Relaxed structures from a DFT study of a Si dangling bond (backed by three O) near the interface of SiO2 on Si(111)

They can include metastable forms and reference structures, such as a clean host or a free molecule. Learned potentials proposed many of the starting structures, and made any amorphous part.

A reaction's end (H7O85Si182, net moment 1 μB), relaxed in HSE06:
274
Lattice="11.5491 0 0 0 13.3358 0 -0.2515 0.7446 30.4363" pbc="T T T"
Si 9.552 3.603 0.548
Si 7.609 0.2 0.677
Si 11.448 0.273 0.706
Si 1.964 3.443 0.747
Si 0.031 6.885 0.733
Si 3.754 6.917 0.74
Si 9.594 10.247 0.674
Si 1.856 10.268 0.728
Si 5.612 10.324 0.682
Si 3.784 0.383 0.789
Si 5.682 3.588 0.833
Si 7.623 6.841 0.852
Si 7.595 9.157 1.349
Si 7.656 2.459 1.409
Si 11.466 2.498 1.445
Si 1.856 12.51 1.446
Si 1.897 5.707 1.491
Si 9.615 5.786 1.482
Si 3.758 9.142 1.514
Si 11.498 9.124 1.49
Si 5.672 12.509 1.513
Si 9.546 12.461 1.477
Si 5.663 5.807 1.583
Si 3.826 2.491 1.761
Si 7.623 9.149 3.75
Si 7.654 2.465 3.794
Si 11.477 2.485 3.821
Si 9.592 5.788 3.837
Si 11.483 9.13 3.839
Si 1.854 12.488 3.816
Si 9.554 12.469 3.831
Si 1.877 5.764 3.852
Si 5.69 5.812 3.913
Si 3.781 9.141 3.86
Si 5.694 12.485 3.863
Si 3.797 2.477 4.048
Si 9.562 1.358 4.612
Si 7.646 4.689 4.601
Si 1.857 8.005 4.609
Si 5.718 8.049 4.63
Si 9.54 8.029 4.59
Si 3.765 11.37 4.636
Si 7.626 11.352 4.602
Si 11.482 11.361 4.608
Si 1.829 1.353 4.661
Si 5.75 1.356 4.673
Si 3.783 4.71 4.728
Si 11.494 4.684 4.651
Si 1.839 1.349 7.016
Si 5.736 1.352 7.015
Si 9.561 1.359 6.972
Si -0.057 4.692 6.996
Si 7.647 4.698 6.959
Si 1.862 8.018 6.963
Si 5.72 8.044 6.985
Si 9.551 8.029 6.961
Si 3.776 11.366 6.994
Si 7.637 11.351 6.963
Si 11.48 11.361 6.965
Si 3.788 4.704 7.051
Si 1.844 10.238 7.749
Si 7.65 0.229 7.77
Si 11.463 0.234 7.786
Si 3.786 0.253 7.784
Si 1.855 3.578 7.789
Si 5.733 3.585 7.763
Si 9.559 3.583 7.752
Si 3.79 6.934 7.774
Si 7.633 6.918 7.769
Si 11.483 6.923 7.755
Si 9.56 10.248 7.761
Si 5.71 10.262 7.771
Si 3.788 0.254 10.149
Si 1.861 3.582 10.133
Si 5.742 3.586 10.105
Si 9.562 3.591 10.099
Si -0.051 6.924 10.113
Si 3.792 6.923 10.118
Si 7.634 6.922 10.133
Si 1.84 10.232 10.102
Si 5.715 10.26 10.126
Si 9.565 10.254 10.127
Si 7.642 13.567 10.119
Si 11.461 13.57 10.142
Si -0.08 2.472 10.884
Si 3.81 2.504 10.887
Si 7.656 2.454 10.882
Si 1.873 5.806 10.908
Si 5.702 5.797 10.908
Si 9.574 5.817 10.882
Si -0.079 9.13 10.941
Si 3.776 9.147 10.875
Si 7.642 9.152 10.913
Si 1.847 12.448 10.88
Si 5.717 12.474 10.931
Si 9.536 12.464 10.957
Si -0.072 2.475 13.224
Si 3.828 2.532 13.232
Si 7.672 2.451 13.228
Si 9.593 5.822 13.228
Si 3.773 9.145 13.213
Si 1.84 12.433 13.223
Si 1.889 5.806 13.267
Si 5.697 5.786 13.265
Si -0.089 9.121 13.316
Si 7.649 9.156 13.273
Si 5.716 12.478 13.295
Si 9.512 12.475 13.329
Si 1.895 1.361 13.832
Si 7.672 4.685 13.925
Si 5.704 8.034 13.943
Si 5.726 1.394 14.018
Si -0.043 4.693 14.017
Si 1.877 8.025 14.044
Si 3.777 11.349 14.017
Si 9.581 1.376 14.108
Si 9.521 8.002 14.126
Si -0.111 11.36 14.061
Si 3.778 4.718 14.18
Si 7.598 11.343 14.181
Si 1.938 1.338 16.113
Si 7.7 4.652 16.237
Si 5.701 8.035 16.259
Si 5.724 1.407 16.36
Si -0.006 4.707 16.364
Si 1.892 8.032 16.396
Si 3.746 11.338 16.361
Si 11.379 11.354 16.416
Si 9.612 1.402 16.497
Si 9.486 7.938 16.52
Si 3.781 4.729 16.625
Si 7.554 11.323 16.599
Si 0.075 13.615 17.048
Si 3.806 13.577 17.019
Si 1.825 3.441 17.146
Si 7.458 6.782 17.148
Si 1.773 10.271 17.084
Si 5.81 3.637 17.153
Si 9.624 3.676 17.219
Si -0.027 6.923 17.16
Si 7.617 13.634 17.162
Si 3.861 7.049 17.304
Si 5.562 10.149 17.266
Si 9.495 10.155 17.304
H 3.754 13.612 18.497
O 0.547 13.782 18.628
O 1.539 2.977 18.721
O 6.928 6.458 18.7
O 1.658 10.306 18.714
O 7.434 0.512 18.786
O 6.152 3.873 18.759
O 9.735 3.919 18.854
O 4.143 7.448 18.905
O 5.251 9.849 18.879
O 9.552 9.945 18.95
Si 1.205 1.615 19.534
Si 0.175 6.832 19.491
Si 6.577 5.168 19.645
Si 4.544 8.733 19.849
H 1.208 5.846 19.881
O 10.254 6.29 20.013
O 0.614 8.292 20.102
Si 1.622 9.57 20.141
O 7.988 11.664 20.088
Si 9.538 4.834 20.186
Si 8.035 13.27 20.151
O 2.542 1.066 20.253
O 9.544 13.785 20.337
Si 8.911 10.372 20.371
O 7.947 4.904 20.458
O 3.148 9.201 20.515
O 0.14 1.888 20.708
O 5.329 5.373 20.667
O 7.996 9.231 21.047
O 5.537 8.502 21.13
O 1.119 10.662 21.209
Si 10.639 0.893 21.427
O 10.06 10.71 21.431
O 7.203 13.79 21.396
O 4.762 1.353 21.532
O 10.188 4.175 21.488
Si 3.167 1.43 21.688
Si 6.722 9.158 22.044
Si -0.115 11.287 22.021
O -0.17 12.899 21.957
O 2.721 2.926 22.126
Si 5.195 5.507 22.274
Si 6.032 0.864 22.383
O 10.011 1.806 22.616
O 1.385 6.799 22.605
O 6.336 10.627 22.601
O 6.637 6.091 22.682
Si 10.448 3.364 22.843
O 3.94 6.43 22.751
O 2.643 13.743 22.836
H 0.609 7.207 22.989
O 5.117 4.101 23.064
O 0.434 3.407 23.248
O 5.598 12.973 23.306
O 6.593 2.009 23.353
O 7.106 8.4 23.443
Si 1.998 3.358 23.515
O 0.027 10.816 23.546
Si 2.559 6.314 23.61
Si 6.064 11.559 23.886
Si 7.022 6.892 24.014
Si 5.994 3.271 24.132
O 9.702 4.071 24.071
O 2.464 4.776 24.057
Si 2.273 0.671 24.399
O 2.354 2.261 24.645
O 8.415 6.333 24.646
H 8.843 1.533 24.662
O 0.759 13.559 24.685
O 7.229 4.059 24.775
O 4.843 11.03 24.791
O 2.327 10.83 24.932
O 7.351 11.748 24.864
Si 8.647 4.761 25.047
O 2.385 7.102 25.023
Si 0.746 10.538 24.952
O 5.796 6.627 25.06
O 0.599 8.976 25.274
O 3.313 13.211 25.341
H 8.881 1.55 25.403
O 5.037 2.843 25.358
Si 3.563 11.629 25.571
Si 11.123 13.001 25.65
Si 1.477 7.898 26.094
O 0.06 11.491 26.062
Si 7.542 11.942 26.462
O 9.095 4.611 26.595
Si 5.734 6.261 26.641
Si 5.093 3.244 26.922
O 8.95 11.273 26.905
O 7.487 13.491 26.898
O 5.803 4.697 27.022
O 0.346 7.102 26.961
O 10.994 13.901 26.98
O 7.038 7.017 27.174
O 2.468 8.558 27.191
O 6.374 11.181 27.244
O 3.777 11.418 27.163
O 4.366 6.78 27.285
O 3.639 3.311 27.596
O 5.914 2.118 27.722
O 8.478 2.381 27.809
O 10.929 3.11 27.774
O 10.639 9.346 27.795
O 1.578 1.766 27.932
Si 9.421 3.676 27.878
Si 7.288 1.332 27.982
Si -0.017 1.633 28.049
Si 3.752 8.056 28.035
Si 5.023 10.805 28
O 9.474 7.025 28.087
Si 10.912 7.76 28.075
O 4.875 9.204 28.059
Si 9.325 10.248 28.096
Si 7.982 7.606 28.303
O 8.087 9.215 28.268
Si 2.699 2.629 28.705
O 9.238 4.396 29.323
O 7.299 0.742 29.478
O 11.103 1.08 29.502
O 0.008 7.59 29.538
O 3.365 7.653 29.537
O 9.489 11.08 29.466
O 5.093 11.347 29.511
O 3.519 1.573 29.63
O 1.997 3.806 29.59
O 7.298 7.2 29.69
H 1.617 10.978 29.673
H 5.274 4.347 29.789

A reaction's end (H7O85Si182, net moment 1 μB), relaxed in HSE06:
274
Lattice="11.5491 0 0 0 13.3358 0 -0.2515 0.7446 30.4363" pbc="T T T"
Si 9.548 3.612 0.559
Si 7.611 0.199 0.659
Si 11.446 0.276 0.702
Si 0.031 6.895 0.736
Si 3.758 6.925 0.74
Si 1.853 10.272 0.735
Si 5.605 10.329 0.695
Si 9.588 10.252 0.682
Si 3.781 0.386 0.796
Si 1.96 3.447 0.754
Si 5.678 3.592 0.835
Si 7.621 6.849 0.853
Si 7.652 2.458 1.405
Si 11.461 2.5 1.448
Si 7.59 9.163 1.358
Si 1.852 12.514 1.45
Si 1.898 5.714 1.488
Si 9.613 5.796 1.485
Si 3.753 9.145 1.525
Si 11.493 9.13 1.498
Si 5.674 12.517 1.512
Si 9.544 12.467 1.478
Si 5.664 5.811 1.585
Si 3.823 2.495 1.765
Si 7.65 2.465 3.792
Si 11.473 2.486 3.824
Si 9.589 5.793 3.84
Si 11.479 9.133 3.846
Si 7.618 9.152 3.757
Si 1.85 12.491 3.82
Si 9.55 12.473 3.833
Si 1.875 5.768 3.851
Si 5.688 5.815 3.915
Si 3.777 9.144 3.869
Si 5.693 12.49 3.864
Si 3.794 2.48 4.052
Si 9.557 1.361 4.616
Si 7.644 4.69 4.601
Si 11.492 4.688 4.65
Si 1.852 8.007 4.615
Si 9.536 8.032 4.596
Si 5.714 8.051 4.635
Si 3.763 11.374 4.637
Si 7.623 11.356 4.606
Si 11.478 11.365 4.612
Si 1.826 1.356 4.665
Si 5.746 1.358 4.677
Si 3.78 4.714 4.729
Si 1.835 1.35 7.019
Si 5.732 1.353 7.019
Si 9.556 1.36 6.976
Si 7.643 4.698 6.96
Si 11.489 4.693 6.997
Si 1.857 8.018 6.968
Si 5.716 8.044 6.99
Si 9.547 8.03 6.967
Si 3.772 11.368 6.996
Si 7.633 11.353 6.967
Si 11.475 11.363 6.969
Si 3.784 4.705 7.054
Si 7.646 0.231 7.774
Si 11.458 0.236 7.79
Si 3.782 0.254 7.787
Si 1.851 3.579 7.791
Si 5.729 3.586 7.765
Si 9.555 3.584 7.755
Si 3.785 6.934 7.779
Si 7.628 6.917 7.772
Si 11.478 6.923 7.759
Si 1.84 10.239 7.752
Si 9.556 10.249 7.766
Si 5.705 10.263 7.774
Si 1.856 3.581 10.135
Si 5.737 3.585 10.107
Si 9.557 3.59 10.102
Si -0.057 6.923 10.117
Si 3.787 6.922 10.123
Si 7.63 6.921 10.136
Si 1.835 10.232 10.105
Si 5.71 10.259 10.13
Si 9.56 10.253 10.131
Si 7.638 13.566 10.123
Si 11.456 13.569 10.145
Si 3.782 0.253 10.152
Si -0.085 2.47 10.887
Si 3.806 2.502 10.889
Si 7.652 2.453 10.887
Si 1.867 5.805 10.911
Si 5.698 5.795 10.911
Si 9.568 5.816 10.886
Si -0.084 9.129 10.945
Si 3.771 9.146 10.879
Si 7.638 9.15 10.916
Si 1.842 12.447 10.884
Si 5.712 12.473 10.934
Si 9.532 12.463 10.962
Si 7.668 2.448 13.232
Si -0.078 2.472 13.227
Si 3.823 2.529 13.234
Si 9.587 5.819 13.232
Si 3.766 9.142 13.216
Si 1.834 12.43 13.227
Si 1.881 5.802 13.27
Si 5.692 5.782 13.269
Si -0.096 9.119 13.321
Si 7.644 9.153 13.276
Si 5.71 12.474 13.298
Si 9.508 12.472 13.333
Si 1.891 1.358 13.836
Si 7.668 4.682 13.932
Si 5.699 8.031 13.944
Si 5.721 1.39 14.021
Si -0.05 4.689 14.022
Si 1.87 8.02 14.048
Si 3.771 11.345 14.022
Si 9.576 1.373 14.112
Si 9.515 8 14.133
Si -0.116 11.358 14.067
Si 3.772 4.715 14.18
Si 7.592 11.34 14.183
Si 1.934 1.334 16.118
Si 7.696 4.645 16.245
Si 5.694 8.029 16.258
Si 5.719 1.4 16.363
Si -0.016 4.699 16.368
Si 1.882 8.023 16.399
Si 3.739 11.332 16.366
Si 11.374 11.351 16.423
Si 9.609 1.395 16.502
Si 9.477 7.934 16.528
Si 3.774 4.723 16.622
Si 7.547 11.319 16.6
Si 3.801 13.572 17.023
Si 1.818 3.438 17.147
Si 1.766 10.261 17.088
Si 0.074 13.611 17.057
Si 5.801 3.63 17.152
Si 9.619 3.666 17.231
Si 7.447 6.776 17.153
Si -0.038 6.914 17.167
Si 7.613 13.629 17.165
Si 3.854 7.04 17.301
Si 5.556 10.142 17.268
Si 9.487 10.154 17.307
H 3.748 13.607 18.502
O 0.552 13.783 18.635
O 1.534 2.981 18.724
O 6.909 6.453 18.703
O 1.653 10.29 18.719
O 7.436 0.508 18.789
O 6.136 3.866 18.759
O 9.732 3.898 18.869
O 4.138 7.434 18.903
O 5.246 9.838 18.88
O 9.539 9.955 18.955
Si 1.205 1.62 19.541
Si 0.173 6.809 19.497
Si 6.561 5.16 19.646
Si 4.542 8.717 19.847
H 1.216 5.829 19.877
O 10.262 6.258 20.037
O 0.61 8.271 20.103
Si 1.619 9.548 20.142
O 7.974 11.67 20.112
Si 9.526 4.811 20.203
Si 8.033 13.276 20.159
O 2.547 1.083 20.261
O 9.547 13.779 20.341
Si 8.902 10.377 20.378
O 7.933 4.897 20.452
O 3.146 9.182 20.515
O 0.135 1.891 20.713
O 5.315 5.356 20.673
O 5.536 8.484 21.126
O 7.99 9.232 21.05
O 1.118 10.635 21.214
Si 10.647 0.881 21.429
O 10.057 10.709 21.434
O 7.206 13.821 21.397
O 4.768 1.382 21.547
O 10.135 4.144 21.521
Si 3.172 1.454 21.695
O -0.146 12.888 21.936
Si 6.716 9.142 22.044
Si -0.112 11.278 22.016
O 2.716 2.949 22.128
Si 5.191 5.489 22.281
Si 6.033 0.87 22.393
O 10.023 1.764 22.641
O 1.398 6.831 22.599
O 6.318 10.601 22.617
O 6.64 6.063 22.679
O 3.947 6.424 22.762
O 2.652 13.766 22.844
Si 10.432 3.328 22.866
H 0.626 7.251 22.977
O 5.117 4.085 23.078
O 0.423 3.416 23.243
O 5.591 12.957 23.282
O 6.592 1.988 23.396
O 7.107 8.374 23.433
Si 1.987 3.377 23.515
O 0.024 10.825 23.546
Si 2.559 6.333 23.614
Si 6.05 11.552 23.889
Si 7.03 6.867 24.007
O 9.688 3.989 24.121
O 2.44 4.798 24.062
Si 5.989 3.26 24.155
Si 2.278 0.697 24.405
O 2.35 2.286 24.649
O 8.427 6.302 24.626
O 0.763 13.586 24.679
O 7.222 4.042 24.81
O 4.829 11.044 24.806
O 7.338 11.746 24.865
H 9.868 13.093 24.888
O 2.383 7.128 25.023
H 9.312 9.125 24.961
Si 0.731 10.572 24.961
O 2.309 10.877 24.952
Si 8.645 4.74 25.064
O 5.808 6.611 25.059
O 0.605 9.01 25.293
O 5.022 2.847 25.379
O 3.319 13.242 25.35
Si 3.556 11.659 25.585
Si 11.121 13.051 25.637
O 0.014 11.534 26.041
Si 1.482 7.924 26.1
Si 7.539 11.975 26.459
O 9.098 4.633 26.613
Si 5.741 6.265 26.643
O 7.509 13.54 26.846
Si 5.091 3.252 26.94
O 8.942 11.309 26.919
O 5.799 4.705 27.04
O 0.349 7.13 26.966
O 10.979 13.951 26.958
O 7.047 7.022 27.169
O 2.477 8.579 27.195
O 3.768 11.445 27.177
O 4.375 6.8 27.279
O 6.366 11.25 27.267
O 3.639 3.319 27.615
O 5.922 2.13 27.736
O 8.489 2.402 27.813
O 10.938 3.137 27.802
O 10.636 9.372 27.801
O 1.576 1.771 27.934
Si 9.427 3.697 27.894
Si 7.304 1.347 27.968
Si 3.768 8.078 28.031
O 4.89 9.228 28.036
Si 5.019 10.832 28.007
Si -0.02 1.649 28.05
O 9.477 7.049 28.093
Si 10.913 7.786 28.079
Si 9.316 10.27 28.097
O 8.078 9.234 28.25
Si 7.981 7.625 28.299
Si 2.694 2.631 28.714
O 9.234 4.417 29.336
O 7.317 0.733 29.458
O 11.102 1.075 29.497
O 0.011 7.613 29.541
O 3.389 7.68 29.536
O 9.477 11.088 29.475
O 5.075 11.347 29.526
O 3.513 1.572 29.636
O 1.99 3.806 29.598
O 7.296 7.225 29.687
H 1.615 10.978 29.681
H 5.266 4.352 29.792
